Relaxed point defects in Pb2La2O7 (Fd-3m)

Each is one defect in a periodic cell, named by the atoms that it adds and removes. Nearby atoms may have rearranged, and its site needn't be the most stable one. Unless it was free, the lattice is the bulk crystal's, which may come from another functional.

One O vacancy (La16O55Pb16, charge +2), loosely relaxed in r2SCAN:
87
Lattice="0 11.0111 0 -11.0111 0 0 0 0 11.0111" pbc="T T T"
Pb -0.031 -0.001 0.004
La -2.76 2.752 -0.001
Pb -5.507 5.493 0.008
O -6.85 3.957 1.026
O -1.384 9.625 0.992
O -4.188 1.375 1.375
O -1.002 1.374 1.378
O -9.612 3.701 1.378
O -4.131 4.55 1.392
O -9.628 6.88 1.375
O -6.514 6.88 1.377
O -1.75 6.88 1.377
O -4.133 9.21 1.361
O -9.614 10.059 1.379
O -6.85 9.804 1.726
O -1.382 4.137 1.764
Pb -5.508 8.268 2.746
Pb -0.029 2.749 2.751
La -8.269 5.504 2.779
Pb -2.739 5.531 2.757
La -0.026 8.23 2.756
La -2.761 11.01 2.753
La -5.348 2.847 2.851
Pb -8.314 10.895 2.865
O -9.61 1.375 3.698
O -4.139 6.88 3.735
O -6.849 1.02 3.96
O -1.383 1.761 4.137
O -10.044 4.113 4.114
O -3.704 4.135 4.138
O -1.368 6.502 4.132
O -6.904 7.322 4.102
O -1.39 9.638 4.124
O -4.533 9.651 4.111
O -6.865 4.146 4.151
O -9.305 9.589 4.174
O -9.613 6.85 4.529
O -4.131 1.39 4.554
Pb -5.506 0.004 5.496
La -8.269 2.774 5.506
Pb -2.738 2.756 5.535
La -5.501 5.517 5.518
Pb -0.002 5.504 5.506
Pb -8.269 8.228 5.533
La -2.755 8.254 5.507
La -0.025 11.006 5.532
O -6.903 9.66 6.438
O -1.367 4.129 6.504
O -9.631 1.377 6.887
O -6.515 1.374 6.883
O -1.748 1.375 6.882
O -4.136 3.736 6.884
O -9.614 4.525 6.853
O -7.23 6.88 6.881
O -4.122 6.878 6.885
O -0.979 6.88 6.883
O -9.613 9.234 6.912
O -4.137 10.025 6.881
O -6.903 4.101 7.327
O -1.368 9.632 7.259
La -0.032 2.761 8.236
Pb -8.27 5.534 8.229
La -5.502 8.246 8.244
Pb -2.738 11.005 8.23
Pb -5.505 2.744 8.268
La -2.748 5.502 8.261
Pb -0.002 8.257 8.258
La -8.267 10.982 8.259
O -4.13 1.36 9.211
O -9.614 6.91 9.236
O -1.382 0.987 9.627
O -1.39 4.122 9.646
O -9.303 4.172 9.591
O -1.368 7.261 9.633
O -6.863 9.613 9.615
O -3.704 9.625 9.626
O -10.045 9.65 9.649
O -4.536 4.112 9.651
O -6.903 6.439 9.661
O -6.851 1.729 9.803
O -4.137 6.879 10.028
O -9.61 1.374 10.067
Pb -8.315 2.865 10.901
La -5.347 10.913 10.913
La -0.028 5.531 11.005
Pb -2.738 8.23 11.007
La -8.269 8.257 10.985

One O vacancy (La16O55Pb16, charge +1, atomic moments summing to 0.8 μB), loosely relaxed in r2SCAN:
87
Lattice="0 11.0111 0 -11.0111 0 0 0 0 11.0111" pbc="T T T"
La -2.76 2.748 0.002
Pb -5.517 5.483 0.015
La -0.005 5.512 0.004
O -1.4 9.631 0.983
O -6.838 3.991 1.055
O -9.649 10.01 1.344
O -4.19 1.375 1.375
O -0.994 1.374 1.377
O -9.65 3.754 1.41
O -4.118 4.552 1.393
O -9.623 6.879 1.377
O -6.515 6.882 1.377
O -1.738 6.881 1.377
O -4.121 9.209 1.358
O -6.838 9.771 1.701
O -1.399 4.13 1.774
La -2.763 0.001 2.749
La -0.003 8.249 2.747
Pb -5.517 8.278 2.739
Pb -0.036 2.763 2.767
La -8.265 5.506 2.776
Pb -2.74 5.539 2.761
Pb -8.315 11.003 2.758
La -5.357 2.847 2.852
O -4.141 6.89 3.733
O -9.647 1.406 3.753
O -6.837 1.046 3.992
O -1.399 1.768 4.132
O -10.045 4.135 4.138
O -3.712 4.143 4.146
O -1.371 6.508 4.137
O -6.894 7.308 4.11
O -9.246 9.639 4.122
O -1.382 9.641 4.121
O -4.53 9.654 4.108
O -6.865 4.151 4.158
O -9.624 6.877 4.525
O -4.119 1.392 4.557
Pb -5.516 0.012 5.486
La -0.001 0.004 5.513
La -8.267 2.768 5.508
Pb -2.738 2.759 5.541
Pb -11.009 5.511 5.515
La -5.509 5.525 5.526
Pb -8.263 8.255 5.507
La -2.757 8.257 5.505
O -1.37 4.133 6.512
O -6.894 9.652 6.451
O -9.626 1.377 6.887
O -6.516 1.375 6.882
O -1.736 1.374 6.882
O -4.139 3.733 6.892
O -9.623 4.521 6.879
O -7.256 6.88 6.882
O -4.12 6.878 6.885
O -0.982 6.88 6.883
O -9.623 9.239 6.886
O -4.14 10.028 6.872
O -6.894 4.108 7.313
O -1.371 9.627 7.251
Pb -11.009 8.249 8.25
La -5.51 8.238 8.237
Pb -2.739 11.001 8.223
Pb -5.516 2.737 8.278
La -0.009 2.753 8.256
Pb -8.263 5.505 8.258
La -2.751 5.5 8.264
La -8.265 10.988 8.258
O -4.118 1.359 9.207
O -9.624 6.884 9.24
O -1.4 0.978 9.632
O -9.245 4.121 9.644
O -1.384 4.12 9.649
O -1.371 7.254 9.628
O -10.046 9.626 9.626
O -6.866 9.606 9.609
O -3.713 9.617 9.618
O -4.532 4.107 9.655
O -6.894 6.453 9.655
O -6.839 1.701 9.769
O -9.651 1.345 10.009
O -4.14 6.871 10.031
La -5.358 10.914 10.911
Pb -8.315 2.756 11.008
Pb -2.739 8.223 11.004
La -8.269 8.255 10.991
Pb -0.037 10.997 10.998

One La vacancy (La15O56Pb16, charge -3), loosely relaxed in r2SCAN:
87
Lattice="0 11.0111 0 -11.0111 0 0 0 0 11.0111" pbc="T T T"
Pb -8.251 2.757 0.006
La -2.761 2.756 0
O -6.873 4.135 0.962
O -1.376 9.633 0.981
O -1.726 6.873 1.341
O -4.136 9.283 1.342
O -7.282 1.38 1.38
O -4.12 1.377 1.376
O -0.982 1.373 1.374
O -9.628 3.725 1.381
O -4.121 4.531 1.354
O -9.63 6.89 1.376
O -6.479 6.888 1.355
O -9.635 10.027 1.373
O -1.343 4.135 1.721
O -6.874 9.665 1.721
Pb -2.737 5.503 2.735
Pb -5.506 8.272 2.734
Pb -8.251 0.005 2.757
La -2.76 0.001 2.756
Pb -11.004 2.757 2.757
La -5.464 2.824 2.825
La -8.184 5.543 2.825
La -11.009 8.248 2.755
O -3.94 7.068 3.513
O -9.629 1.379 3.724
O -3.518 3.939 3.938
O -7.069 7.491 3.94
O -7.011 3.998 3.999
O -6.873 0.961 4.135
O -1.344 1.723 4.135
O -10.047 4.136 4.135
O -1.355 6.477 4.116
O -1.38 9.629 4.119
O -9.286 9.664 4.134
O -4.532 9.653 4.117
O -4.12 1.355 4.531
O -9.654 6.889 4.531
La -11.007 0.002 5.506
Pb -2.737 2.736 5.503
La -8.184 2.823 5.543
Pb 0 5.503 5.503
La -2.831 8.177 5.469
Pb -8.273 8.272 5.504
Pb -5.506 11.009 5.503
O -1.357 4.119 6.475
O -6.89 9.651 6.474
O -1.725 1.343 6.872
O -9.629 1.378 6.896
O -6.477 1.354 6.89
O -9.655 4.531 6.89
O -0.963 6.872 6.871
O -9.667 9.283 6.872
O -4.137 10.047 6.871
O -4.005 7.007 7.01
O -3.94 3.514 7.069
O -7.493 7.067 7.068
O -1.38 9.629 7.282
O -7.07 3.939 7.493
La -0.003 2.761 8.25
La -2.826 5.465 8.178
La -5.547 8.185 8.182
Pb -0.007 8.249 8.25
La -8.245 11.004 8.25
Pb -5.505 2.734 8.272
Pb -8.275 5.504 8.273
Pb -2.759 11.002 8.25
O -4.136 1.342 9.286
O -9.667 6.872 9.286
O -1.375 0.982 9.632
O -1.382 4.118 9.632
O -1.382 7.28 9.626
O -10.029 9.635 9.631
O -6.891 9.628 9.633
O -3.727 9.628 9.627
O -6.875 1.724 9.665
O -9.285 4.134 9.666
O -4.532 4.12 9.651
O -6.889 6.476 9.651
O -9.635 1.374 10.025
O -4.138 6.872 10.045
Pb -5.506 5.503 11.009
La 0.001 5.505 11.009
La -8.251 8.249 11.008
Pb -2.758 8.251 11
La -5.505 11.009 11.007
Pb -0.001 11.009 11.009

One Pb vacancy (La16O56Pb15, charge -4), loosely relaxed in r2SCAN:
87
Lattice="0 11.0111 0 -11.0111 0 0 0 0 11.0111" pbc="T T T"
La -2.655 2.657 0
Pb -2.698 8.311 0.041
La -8.355 8.354 0
O -6.903 4.105 0.942
O -1.784 6.808 1.334
O -4.202 9.226 1.334
O -1.48 9.531 1.25
O -7.306 1.371 1.368
O -4.184 1.375 1.371
O -9.638 3.704 1.37
O -4.167 4.522 1.409
O -9.634 6.824 1.371
O -6.489 6.843 1.411
O -1.245 1.482 1.479
O -9.529 9.765 1.479
O -1.332 4.207 1.786
O -6.804 9.677 1.785
La -2.658 0.005 2.654
La -5.519 2.73 2.726
Pb -0.041 2.703 2.7
La -8.278 5.489 2.728
La -11.005 8.351 2.653
Pb -8.307 10.969 2.7
Pb -2.748 5.506 2.751
Pb -5.504 8.261 2.751
O -9.638 1.372 3.699
O -4.129 6.88 3.743
O -6.903 0.947 4.102
O -10.063 4.107 4.103
O -6.882 4.126 4.124
O -3.742 4.132 4.13
O -6.879 7.269 4.13
O -1.334 1.784 4.202
O -1.409 6.495 4.168
O -4.515 9.602 4.167
O -1.373 9.637 4.187
O -9.225 9.677 4.202
O -4.168 1.413 4.52
O -9.597 6.842 4.519
La -11.004 0.005 5.507
Pb -5.504 0 5.505
La -8.281 2.73 5.485
Pb -2.748 2.753 5.503
Pb -11.009 5.507 5.505
La -5.506 5.505 5.5
Pb -8.258 8.262 5.504
La -2.731 8.278 5.53
O -1.41 4.17 6.49
O -6.84 9.6 6.489
O -1.783 1.337 6.806
O -9.633 1.378 6.827
O -6.491 1.412 6.841
O -9.598 4.52 6.841
O -9.675 9.227 6.806
O -4.129 3.745 6.879
O -7.265 6.881 6.879
O -4.133 6.882 6.885
O -0.944 6.906 6.905
O -4.104 10.067 6.905
O -6.877 4.134 7.265
O -1.368 9.643 7.309
Pb -2.701 0.044 8.309
Pb -5.505 2.752 8.258
Pb -8.259 5.506 8.259
La -2.726 5.527 8.279
Pb -10.967 8.309 8.308
La -5.489 8.288 8.283
La -8.351 -0.001 8.352
La 0.001 2.661 8.354
O -4.204 1.336 9.223
O -9.675 6.807 9.222
O -1.479 1.249 9.528
O -9.762 9.531 9.529
O -4.517 4.171 9.596
O -1.376 4.186 9.636
O -6.84 6.494 9.598
O -1.369 7.311 9.639
O -6.827 9.639 9.64
O -3.701 9.642 9.64
O -6.807 1.786 9.674
O -9.223 4.206 9.676
O -9.528 1.482 9.761
O -4.104 6.907 10.067
La -5.503 0.001 11.009
Pb -8.308 2.704 10.968
La -11.01 5.505 11.008
Pb -5.504 5.507 11.009

One Pb vacancy (La16O56Pb15, charge -3, atomic moments summing to 0.9 μB), loosely relaxed in r2SCAN:
87
Lattice="0 11.0111 0 -11.0111 0 0 0 0 11.0111" pbc="T T T"
Pb -2.708 8.303 0.028
O -6.903 4.106 0.948
O -1.47 9.54 1.238
O -1.78 6.826 1.344
O -4.184 9.229 1.345
O -7.308 1.364 1.362
O -4.181 1.375 1.37
O -9.645 3.701 1.363
O -4.161 4.524 1.405
O -9.634 6.831 1.37
O -6.486 6.849 1.406
O -1.241 1.47 1.473
O -9.54 9.769 1.474
O -1.342 4.194 1.783
O -6.816 9.668 1.783
La -2.679 0.007 2.68
La -5.516 2.731 2.729
Pb -0.032 2.707 2.706
La -8.279 5.493 2.73
La -11.003 8.333 2.681
Pb -8.303 10.978 2.706
Pb -2.753 5.507 2.755
Pb -5.503 8.258 2.755
O -9.645 1.365 3.698
O -4.128 6.883 3.747
O -6.902 0.951 4.103
O -10.06 4.108 4.104
O -6.884 4.126 4.122
O -3.746 4.13 4.128
O -6.88 7.265 4.127
O -1.343 1.785 4.192
O -1.404 6.492 4.161
O -4.517 9.607 4.161
O -1.373 9.638 4.182
O -9.225 9.668 4.192
O -4.162 1.409 4.521
O -9.602 6.848 4.521
La -11.007 0.002 5.504
Pb -5.504 0.001 5.504
La -8.279 2.731 5.487
Pb -2.753 2.757 5.504
Pb -11.01 5.507 5.505
La -5.507 5.503 5.501
Pb -8.253 8.257 5.503
La -2.73 8.28 5.524
O -1.405 4.165 6.488
O -6.845 9.604 6.486
O -1.781 1.347 6.819
O -9.634 1.376 6.834
O -6.489 1.406 6.847
O -9.604 4.521 6.847
O -9.664 9.228 6.817
O -4.128 3.749 6.881
O -7.261 6.882 6.88
O -4.131 6.885 6.885
O -0.948 6.906 6.905
O -4.104 10.063 6.904
O -6.881 4.13 7.262
O -1.362 9.65 7.311
Pb -2.706 0.036 8.303
La -0.006 2.688 8.331
Pb -5.505 2.755 8.254
Pb -8.254 5.505 8.254
La -2.727 5.522 8.276
Pb -10.975 8.305 8.302
La -5.494 8.287 8.281
La -8.322 11.002 8.33
O -4.191 1.346 9.226
O -9.665 6.818 9.225
O -1.465 1.244 9.535
O -9.767 9.544 9.535
O -4.521 4.165 9.602
O -1.376 4.185 9.639
O -6.846 6.489 9.603
O -1.362 7.312 9.646
O -6.826 9.638 9.641
O -3.699 9.649 9.646
O -6.825 1.784 9.663
O -9.226 4.186 9.664
O -9.538 1.471 9.77
O -4.105 6.907 10.059
La -5.505 0.001 11.009
Pb -8.299 2.71 10.981
La -2.677 2.677 11.009
La -11.008 5.506 11.01
Pb -5.504 5.507 11.01
La -8.331 8.336 11.008

One interstitial O atom (La16O57Pb16, charge -2), loosely relaxed in r2SCAN:
89
Lattice="0 11.0111 0 -11.0111 0 0 0 0 11.0111" pbc="T T T"
La -5.5 0.005 0.005
Pb -0.004 0.016 0.017
Pb -8.278 2.753 0.017
La -2.743 2.761 0.006
Pb -5.491 5.502 0.016
La -0.013 5.491 0.004
Pb -2.751 8.24 0.016
La -8.266 8.251 0.004
O -6.884 4.127 0.984
O -1.378 9.633 0.984
O -7.28 1.356 1.357
O -4.135 1.373 1.37
O -0.979 1.391 1.394
O -9.654 3.729 1.391
O -4.117 4.527 1.391
O -9.632 6.883 1.369
O -6.488 6.898 1.358
O -1.776 6.866 1.393
O -4.149 9.236 1.358
O -9.619 10.029 1.358
O -1.38 4.129 1.515
O -6.883 9.634 1.795
Pb -8.278 0.016 2.754
La -2.745 0.008 2.76
La -5.5 2.762 2.762
Pb -0.087 2.837 2.838
Pb -2.669 5.418 2.837
La -8.266 5.493 2.765
Pb -5.49 8.239 2.755
La -0.013 8.248 2.761
O -9.653 1.391 3.729
O -4.115 6.863 3.73
O -6.883 0.984 4.127
O -1.377 1.514 4.129
O -9.775 4.128 4.128
O -6.884 4.126 4.126
O -3.989 4.127 4.126
O -1.376 4.127 4.128
O -1.379 6.74 4.129
O -6.885 7.271 4.127
O -9.247 9.634 4.129
O -4.52 9.633 4.127
O -1.381 9.631 4.129
O -4.114 1.391 4.527
O -9.654 6.865 4.527
Pb -2.668 2.837 5.419
Pb -0.087 5.418 5.42
Pb -5.49 0.016 5.502
La -0.01 0.006 5.492
La -8.265 2.763 5.491
La -5.504 5.49 5.489
Pb -8.278 8.24 5.502
La -2.747 8.246 5.5
O -6.883 9.632 6.459
O -1.379 4.129 6.741
O -9.632 1.373 6.89
O -6.488 1.356 6.899
O -1.775 1.393 6.865
O -4.116 3.73 6.862
O -9.653 4.524 6.865
O -7.28 6.898 6.898
O -4.142 6.883 6.887
O -0.978 6.865 6.865
O -9.618 9.237 6.9
O -4.149 10.031 6.899
O -6.884 4.128 7.273
O -1.376 9.636 7.271
Pb -2.752 0.017 8.24
Pb -5.49 2.753 8.238
Pb -8.278 5.502 8.24
La -2.742 5.495 8.248
Pb -0.004 8.239 8.24
La -8.26 -0.001 8.253
La -0.019 2.768 8.256
La -5.505 8.257 8.254
O -4.149 1.357 9.236
O -9.619 6.897 9.236
O -1.377 0.984 9.634
O -6.884 1.794 9.633
O -9.245 4.127 9.634
O -4.521 4.129 9.631
O -1.383 4.13 9.636
O -6.883 6.463 9.632
O -1.379 7.271 9.633
O -10.055 9.634 9.633
O -6.883 9.634 9.639
O -3.712 9.634 9.634
O -9.618 1.356 10.029
O -4.15 6.9 10.03

One interstitial O atom (La16O57Pb16, charge -1, atomic moments summing to 0.9 μB), loosely relaxed in r2SCAN:
89
Lattice="0 11.0111 0 -11.0111 0 0 0 0 11.0111" pbc="T T T"
Pb -0.005 0.015 0.013
Pb -8.277 2.752 0.015
Pb -5.491 5.501 0.013
Pb -2.753 8.241 0.015
O -6.882 4.129 0.983
O -1.376 9.634 0.984
O -7.284 1.354 1.358
O -4.137 1.371 1.369
O -0.981 1.4 1.388
O -9.662 3.726 1.399
O -4.106 4.525 1.387
O -9.629 6.886 1.368
O -6.48 6.9 1.356
O -1.781 6.856 1.4
O -4.151 9.233 1.359
O -9.617 10.038 1.355
O -1.383 4.124 1.509
O -6.887 9.63 1.798
Pb -8.275 0.016 2.754
La -2.748 0.002 2.763
La -5.506 2.758 2.766
Pb -0.088 2.828 2.839
Pb -2.678 5.418 2.839
La -8.255 5.496 2.761
Pb -5.49 8.242 2.754
La -0.01 8.26 2.758
O -9.648 1.4 3.731
O -4.107 6.868 3.732
O -6.886 0.979 4.128
O -1.376 1.521 4.128
O -9.772 4.124 4.132
O -6.884 4.125 4.127
O -3.984 4.129 4.126
O -1.369 4.136 4.119
O -1.383 6.745 4.132
O -6.883 7.273 4.125
O -9.245 9.635 4.126
O -4.525 9.631 4.128
O -1.379 9.634 4.131
O -4.116 1.389 4.527
O -9.661 6.857 4.531
Pb -2.671 2.836 5.42
Pb -0.089 5.418 5.428
Pb -5.49 0.016 5.504
La -0.011 0.004 5.5
La -8.252 2.756 5.5
La -5.509 5.488 5.495
Pb -8.277 8.241 5.504
La -2.751 8.261 5.505
O -6.881 9.633 6.457
O -1.378 4.129 6.734
O -9.629 1.372 6.892
O -6.486 1.358 6.898
O -1.776 1.39 6.866
O -4.118 3.73 6.865
O -9.649 4.523 6.857
O -7.283 6.897 6.9
O -4.142 6.883 6.887
O -0.98 6.869 6.857
O -9.619 9.234 6.901
O -4.147 10.032 6.897
O -6.887 4.127 7.277
O -1.378 9.633 7.275
Pb -2.753 0.016 8.24
Pb -5.491 2.753 8.239
Pb -8.275 5.501 8.24
Pb -0.004 8.243 8.24
La -0.019 2.762 8.259
La -2.747 5.493 8.254
La -5.505 8.26 8.256
La -8.255 11.008 8.256
O -4.148 1.359 9.235
O -9.617 6.9 9.228
O -1.379 0.979 9.636
O -6.883 1.796 9.632
O -9.244 4.13 9.633
O -4.526 4.128 9.635
O -1.381 4.13 9.633
O -6.887 6.459 9.636
O -1.377 7.273 9.632
O -10.058 9.63 9.636
O -6.883 9.632 9.637
O -3.71 9.635 9.633
O -9.619 1.354 10.033
O -4.151 6.898 10.034
La -5.504 0.001 11.009
La -2.749 2.755 11.001
La -0.01 5.497 11.003
La -8.261 8.256 11.008

One interstitial La atom (La17O56Pb16, charge +3), loosely relaxed in r2SCAN:
89
Lattice="0 11.0111 0 -11.0111 0 0 0 0 11.0111" pbc="T T T"
Pb -8.243 2.767 0.003
O -1.365 9.643 0.945
O -6.792 4.219 0.988
O -3.979 4.751 1.202
O -6.255 7.035 1.198
O -1.001 1.351 1.349
O -1.665 6.921 1.322
O -4.088 9.349 1.322
O -9.659 10.009 1.348
O -7.328 1.388 1.411
O -4.156 1.382 1.385
O -9.624 3.683 1.411
O -9.628 6.853 1.385
O -1.305 4.093 1.708
O -6.917 9.706 1.707
Pb -0.029 2.662 2.736
Pb -2.488 5.52 2.716
La -0.004 8.321 2.7
Pb -5.488 8.524 2.715
Pb -8.348 10.983 2.735
La -2.688 11.007 2.7
La -5.564 5.452 2.758
La -5.632 2.304 2.871
La -8.707 5.376 2.875
O -4.002 7.008 3.516
O -9.655 1.355 3.766
O -3.778 4.198 4.009
O -6.813 7.236 4.007
O -1.432 1.756 4.103
O -1.311 6.527 4.145
O -9.252 9.578 4.103
O -1.383 9.627 4.114
O -4.481 9.699 4.145
O -6.939 0.832 4.169
O -10.179 4.07 4.171
O -6.935 4.076 4.15
O -4.179 1.376 4.559
O -9.635 6.831 4.56
Pb -2.773 2.764 5.469
Pb -8.246 8.236 5.469
La -2.757 8.25 5.481
La -0.032 10.976 5.532
La -8.327 2.682 5.557
Pb -0.033 5.502 5.579
Pb -5.509 10.978 5.577
La -5.63 5.378 5.909
O -1.437 4.134 6.475
O -6.874 9.573 6.473
O -4.186 3.68 6.841
O -7.328 6.823 6.841
O -9.668 1.344 6.905
O -6.538 1.351 6.884
O -1.793 1.383 6.856
O -9.658 4.471 6.884
O -4.161 6.852 6.852
O -1.002 6.891 6.888
O -9.626 9.216 6.856
O -4.119 10.009 6.887
O -1.375 9.635 7.244
O -6.931 4.079 7.403
Pb -2.729 0 8.239
La -2.688 5.537 8.233
Pb -11.009 8.28 8.238
La -5.476 8.324 8.236
Pb -5.507 2.662 8.262
La -0.039 2.713 8.282
Pb -8.348 5.503 8.262
La -8.299 10.971 8.279
O -4.12 1.352 9.237
O -9.657 6.89 9.237
O -4.476 4.093 9.538
O -6.917 6.533 9.539
O -1.376 0.994 9.615
O -1.387 4.128 9.62
O -1.363 7.285 9.608
O -10.017 9.635 9.615
O -6.883 9.628 9.621
O -3.725 9.646 9.607
O -6.874 1.765 9.671
O -9.246 4.137 9.672
O -4.087 6.922 9.883
O -9.627 1.383 10.034
Pb -5.482 5.527 10.71
La -5.476 0 10.927
La 0 5.534 10.927
Pb -11.009 0.001 10.969
La -2.754 2.757 10.997
La -8.251 8.257 10.995
Pb -2.739 8.272 10.974

One interstitial Pb atom (La16O56Pb17, charge +4), relaxed in r2SCAN:
89
Lattice="0 11.0111 0 -11.0111 0 0 0 0 11.0111" pbc="T T T"
Pb -0.022 0 0.001
Pb -5.505 5.485 -0.001
O -6.879 4.094 0.94
O -1.412 9.635 0.937
O -7.377 1.348 1.346
O -9.597 3.791 1.324
O -1.718 6.919 1.325
O -4.163 9.132 1.344
O -6.477 6.827 1.389
O -9.629 6.892 1.363
O -9.691 10.045 1.391
O -4.04 1.462 1.464
O -1.074 1.47 1.485
O -4.036 4.437 1.471
O -6.886 9.631 1.724
O -1.364 4.141 1.989
Pb -10.738 2.74 2.741
La -5.892 2.689 2.681
Pb -2.773 2.712 2.727
Pb -2.77 5.771 2.737
La -2.825 10.609 2.681
La -8.27 5.571 2.78
La -10.95 8.25 2.781
Pb -5.585 8.237 2.754
Pb -8.274 10.935 2.754
O -9.593 1.325 3.794
O -4.183 6.916 3.793
O -6.873 0.945 4.092
O -9.952 4.146 4.144
O -6.895 4.131 4.132
O -3.519 4.135 4.138
O -1.363 6.556 4.142
O -6.914 7.269 4.133
O -9.245 9.606 4.132
O -4.564 9.633 4.093
O -1.376 9.622 4.129
O -1.351 1.997 4.153
O -4.02 1.467 4.433
O -9.636 6.885 4.535
Pb -5.503 -0.001 5.483
La -5.549 5.534 5.535
Pb -0.002 5.504 5.504
Pb -8.261 8.258 5.528
La -10.987 10.969 5.53
La -8.268 2.778 5.574
La -2.723 8.249 5.568
Pb -2.766 2.739 5.776
O -6.881 9.637 6.486
O -1.363 4.145 6.564
O -6.471 1.388 6.827
O -4.117 10.042 6.828
O -1.716 1.327 6.924
O -9.628 1.361 6.887
O -4.18 3.79 6.92
O -9.634 4.536 6.884
O -7.26 6.876 6.875
O -4.141 6.891 6.888
O -0.971 6.884 6.883
O -9.642 9.258 6.875
O -6.911 4.134 7.27
O -1.373 9.606 7.27
La -10.943 2.778 8.246
Pb -5.583 2.754 8.239
La -2.727 5.57 8.247
La -5.535 8.241 8.241
Pb -2.752 10.934 8.241
La -8.276 10.983 8.241
Pb -8.26 5.529 8.257
Pb -10.988 8.258 8.257
O -4.16 1.346 9.138
O -9.642 6.876 9.258
O -1.412 0.944 9.64
O -6.887 1.725 9.629
O -9.247 4.133 9.605
O -4.563 4.096 9.634
O -1.374 4.13 9.62
O -6.881 6.487 9.636
O -1.373 7.269 9.603
O -10.03 9.637 9.636
O -3.781 9.631 9.631
O -6.867 9.651 9.649
O -9.691 1.391 10.046
O -4.118 6.828 10.04
La -2.824 2.687 10.619
Pb -8.277 2.754 10.933
Pb -2.753 8.237 10.931
La -10.984 5.533 10.969
La -8.273 8.244 10.982
La -5.553 10.966 10.965

One interstitial Pb atom (La16O56Pb17, charge +2), loosely relaxed in r2SCAN:
89
Lattice="0 11.0111 0 -11.0111 0 0 0 0 11.0111" pbc="T T T"
Pb -0.004 0.016 0.016
Pb -5.49 5.503 0.015
La -0.007 5.499 0.012
O -6.853 4.07 0.933
O -1.435 9.662 0.935
O -4.289 1.217 1.214
O -7.42 1.338 1.337
O -9.56 3.791 1.338
O -1.716 6.955 1.338
O -4.169 9.095 1.337
O -0.908 1.446 1.449
O -4.06 4.592 1.448
O -6.513 6.848 1.379
O -9.644 6.871 1.38
O -9.668 10.005 1.378
O -6.906 9.61 1.721
O -1.221 4.283 2.036
La -5.823 2.616 2.61
La -2.894 10.692 2.608
Pb -10.73 2.767 2.769
Pb -2.737 2.76 2.762
La -8.243 5.553 2.773
Pb -2.739 5.782 2.769
Pb -5.584 8.241 2.752
La -10.963 8.274 2.771
Pb -8.274 10.934 2.752
O -9.559 1.337 3.795
O -4.169 6.955 3.794
O -6.849 0.937 4.068
O -6.852 4.093 4.088
O -6.903 7.259 4.137
O -9.258 9.616 4.137
O -4.566 9.662 4.069
O -1.414 9.665 4.095
O -9.9 4.168 4.167
O -1.34 6.615 4.167
O -1.221 2.034 4.283
O -3.477 4.278 4.279
O -9.63 6.889 4.533
O -4.055 1.443 4.596
Pb -5.489 0.015 5.501
La -0.003 0.014 5.501
Pb -11.004 5.513 5.515
La -5.498 5.494 5.494
Pb -8.264 8.254 5.522
La -8.24 2.773 5.55
La -2.736 8.268 5.558
Pb -2.738 2.768 5.782
O -6.878 9.636 6.448
O -1.341 4.167 6.615
O -6.514 1.378 6.848
O -4.127 10.001 6.848
O -9.644 1.385 6.878
O -9.629 4.53 6.89
O -7.266 6.873 6.873
O -4.131 6.867 6.873
O -0.973 6.888 6.89
O -9.643 9.251 6.874
O -1.714 1.339 6.957
O -4.167 3.791 6.957
O -6.901 4.137 7.258
O -1.368 9.616 7.256
Pb -5.585 2.751 8.242
La -5.546 8.221 8.217
Pb -2.754 10.931 8.243
La -8.296 10.968 8.216
La -10.972 2.779 8.281
Pb -8.263 5.521 8.254
La -2.731 5.553 8.273
Pb -10.995 8.254 8.254
O -4.169 1.337 9.096
O -9.643 6.873 9.25
O -6.907 1.721 9.609
O -9.258 4.137 9.617
O -6.879 6.452 9.636
O -1.369 7.259 9.615
O -10.064 9.637 9.637
O -6.957 9.559 9.56
O -3.784 9.61 9.61
O -1.435 0.936 9.663
O -4.568 4.071 9.662
O -1.416 4.097 9.672
O -9.669 1.378 9.999
O -4.127 6.848 10
La -2.892 2.611 10.69
Pb -8.275 2.751 10.932
Pb -2.754 8.242 10.932
La -5.602 10.914 10.914
La -8.301 8.216 10.971
